Relaxed crystal structures

ScWGe2 (I4/mmm), relaxed in r2SCAN:
{"group": "I4/mmm", "cell": {"a": 4.271, "c": 7.228}, "sites": [["Sc", "2a", 0, 0, 0], ["W", "2b", 0, 0, 0.5], ["Ge", "4d", 0, 0.5, 0.25]]}

ScWGe2 (Pbam), relaxed in r2SCAN:
{"group": "Pbam", "cell": {"a": 9.558, "b": 10.296, "c": 8.426}, "sites": [["W", "4e", 0, 0, 0.2449], ["W", "8i", 0.0776, 0.2502, 0.2516], ["Sc", "8i", 0.329, 0.047, 0.2457], ["Sc", "4g", 0.3363, 0.3192, 0], ["Ge", "8i", 0.3251, 0.3173, 0.3397], ["Ge", "4g", 0.137, 0.1011, 0], ["Ge", "4h", 0.1289, 0.0899, 0.5], ["Ge", "4g", 0.0419, 0.3828, 0], ["Ge", "4h", 0.0329, 0.3827, 0.5]]}

ScWGe2 (Immm), relaxed in r2SCAN:
{"group": "Immm", "cell": {"a": 5.389, "b": 18.332, "c": 8.399}, "sites": [["W", "8k", 0.25, 0.25, 0.25], ["W", "4i", 0, 0, 0.2523], ["Sc", "8l", 0, 0.4069, 0.2547], ["Sc", "4g", 0, 0.141, 0], ["Ge", "8l", 0, 0.1343, 0.3378], ["Ge", "4h", 0, 0.3031, 0.5], ["Ge", "4g", 0, 0.3004, 0], ["Ge", "4e", 0.2632, 0, 0], ["Ge", "4f", 0.2283, 0.5, 0]]}

ScWGe2 (Pnnm), relaxed in r2SCAN:
{"group": "Pnnm", "cell": {"a": 9.595, "b": 10.333, "c": 8.394}, "sites": [["W", "4e", 0, 0, 0.2372], ["W", "8h", 0.0781, 0.2499, 0.2539], ["Sc", "8h", 0.3294, 0.0475, 0.254], ["Sc", "4g", 0.333, 0.3169, 0], ["Ge", "8h", 0.3246, 0.317, 0.3392], ["Ge", "4g", 0.1401, 0.1086, 0], ["Ge", "4g", 0.3797, 0.586, 0], ["Ge", "4g", 0.0475, 0.3852, 0], ["Ge", "4g", 0.4707, 0.8859, 0]]}

ScWGe2 (Pnma), relaxed in r2SCAN:
{"group": "Pnam", "cell": {"a": 9.585, "b": 10.315, "c": 8.404}, "sites": [["W", "4a", 0, 0, 0], ["W", "8d", 0.0778, 0.2502, -0.0041], ["Sc", "8d", 0.3281, 0.0463, 0.0028], ["Sc", "4c", 0.3349, 0.3193, 0.25], ["Ge", "8d", 0.3256, 0.3174, 0.59], ["Ge", "4c", 0.1319, 0.1039, 0.25], ["Ge", "4c", 0.8652, 0.9068, 0.25], ["Ge", "4c", 0.0426, 0.3819, 0.25], ["Ge", "4c", 0.9671, 0.616, 0.25]]}

ScWGe2 (Cmmm), relaxed in r2SCAN:
{"group": "Cmmm", "cell": {"a": 5.379, "b": 18.314, "c": 8.417}, "sites": [["W", "8m", 0.25, 0.25, 0.2496], ["W", "4k", 0, 0, 0.2509], ["Sc", "8n", 0, 0.4071, 0.2452], ["Sc", "4i", 0, 0.1397, 0], ["Ge", "8n", 0, 0.1341, 0.3393], ["Ge", "4i", 0, 0.3008, 0], ["Ge", "4j", 0, 0.3, 0.5], ["Ge", "4g", 0.2649, 0, 0], ["Ge", "4h", 0.2692, 0, 0.5]]}

ScWGe2 (P21/m), relaxed in r2SCAN:
{"group": "P2_1/m", "cell": {"a": 6.428, "b": 4.102, "c": 5.126, "beta": 92.76}, "sites": [["Sc", "2e", 0.1847, 0.25, 0.1526], ["W", "2e", 0.6883, 0.25, 0.3514], ["Ge", "2e", 0.0534, 0.25, 0.6586], ["Ge", "2e", 0.5348, 0.25, 0.8174]]}
